Relaxed structures: Im-3m Na(110) on C2/m NbAs2(10-1)

7 cells of Na(110) on 3 of NbAs2(10-1), with [3-31] along [111]; the film is strained by +3.6% and −0.3% in the plane and −1.0% along its normal. The learned potential PET-MAD placed the film on the substrate, for up to three pairs of terminations. DFT then relaxed up to 6 Å on each side of the interface, with the rest of the substrate held and the rest of the film rigid, and the same atoms of each slab alone.

The interface (As48Na28Nb24), relaxed in r2SCAN+rVV10:
100
Lattice="3.4045 8.7606 0 -10.2135 0 0 0 0 38.4" pbc="T T F"
As -6.808 8.428 7.089
As -3.403 8.428 7.089
As 0.001 8.428 7.089
As -6.809 3.318 7.57
As -3.405 3.318 7.57
As 0 3.318 7.57
Nb -8.516 1.438 8.236
Nb -5.111 1.438 8.236
Nb -1.707 1.438 8.236
Nb -5.108 7.22 8.758
Nb -1.703 7.22 8.758
Nb 1.701 7.22 8.758
As -6.807 5.174 9.116
As -3.403 5.174 9.116
As 0.002 5.174 9.116
As -6.811 0.16 9.95
As -3.407 0.16 9.95
As -0.002 0.16 9.95
As -8.513 2.635 10.612
As -5.109 2.635 10.612
As -1.704 2.635 10.612
As -5.109 6.361 11.263
As -1.704 6.361 11.263
As 1.7 6.361 11.263
Nb -6.811 4.376 11.753
Nb -3.407 4.376 11.753
Nb -0.002 4.376 11.753
Nb -6.809 1.377 12.339
Nb -3.405 1.377 12.339
Nb 0 1.377 12.339
As -5.107 8.159 12.871
As -1.702 8.159 12.871
As 1.702 8.159 12.871
As -8.511 3.121 13.515
As -5.107 3.121 13.515
As -1.702 3.121 13.515
As -6.809 5.562 14.233
As -3.405 5.562 14.233
As 0 5.562 14.233
As -6.809 0.524 14.877
As -3.405 0.524 14.877
As 0 0.524 14.877
Nb -5.107 7.306 15.409
Nb -1.702 7.306 15.409
Nb 1.702 7.306 15.409
Nb -8.508 4.322 16.014
Nb -5.105 4.323 16.015
Nb -1.7 4.32 16.018
As -6.81 2.359 16.475
As -3.408 2.354 16.488
As 0.006 2.358 16.464
As -6.809 6.081 17.151
As -3.401 6.093 17.165
As 0.004 6.077 17.153
As -5.091 8.532 17.797
As -1.71 8.543 17.801
As 1.695 8.553 17.785
As -1.692 3.55 18.69
As -8.506 3.55 18.714
As -5.105 3.552 18.685
Nb -6.816 1.483 18.949
Nb 0.001 1.474 18.929
Nb -3.411 1.498 18.989
Nb -6.816 7.364 19.505
Nb 0.011 7.362 19.507
Nb -3.406 7.361 19.567
As -5.123 5.518 20.33
As -1.697 5.489 20.324
As 1.691 5.532 20.435
As -5.097 0.35 20.738
As -8.547 0.422 20.749
As -1.674 0.346 20.755
Na -0.099 3.261 21.568
Na -6.728 3.462 21.578
Na -3.461 5.126 22.617
Na -0.142 6.702 22.633
Na -3.353 1.524 22.749
Na -6.767 7.365 22.653
Na -6.813 0.017 23
Na -8.675 1.488 25.539
Na -1.673 3.918 25.542
Na 1.78 5.151 25.46
Na -1.725 0.106 25.634
Na -5.199 2.735 25.565
Na -5.043 6.461 25.717
Na -1.657 7.655 25.771
Na -6.795 0.198 28.461
Na -3.391 1.449 28.461
Na 0.014 2.701 28.461
Na -6.795 3.952 28.461
Na -3.391 5.204 28.461
Na 0.014 6.455 28.461
Na -6.795 7.707 28.461
Na -1.688 0.202 31.386
Na -8.497 1.453 31.386
Na -5.093 2.705 31.386
Na -1.688 3.956 31.386
Na 1.716 5.208 31.386
Na -5.093 6.46 31.386
Na -1.688 7.711 31.386

The strained slab of Im-3m Na(110) alone (Na28), relaxed in r2SCAN+rVV10:
28
Lattice="3.4045 8.7606 0 -10.2135 0 0 0 0 22.4" pbc="T T F"
Na -6.796 0.203 6.829
Na -3.394 1.446 6.829
Na 0.014 2.693 6.837
Na -6.794 3.951 6.844
Na -3.38 5.205 6.83
Na 0.017 6.448 6.83
Na -6.795 7.708 6.849
Na -1.684 0.213 9.719
Na -8.489 1.457 9.719
Na -5.085 2.7 9.718
Na -1.683 3.958 9.717
Na 1.721 5.216 9.719
Na -5.085 6.459 9.715
Na -1.682 7.715 9.71
Na -6.785 0.212 12.645
Na -3.381 1.464 12.645
Na 0.024 2.715 12.645
Na -6.785 3.967 12.645
Na -3.381 5.218 12.645
Na 0.024 6.47 12.645
Na -6.785 7.721 12.645
Na -1.678 0.216 15.571
Na -8.487 1.468 15.571
Na -5.083 2.719 15.571
Na -1.678 3.971 15.571
Na 1.726 5.222 15.571
Na -5.083 6.474 15.571
Na -1.678 7.725 15.571
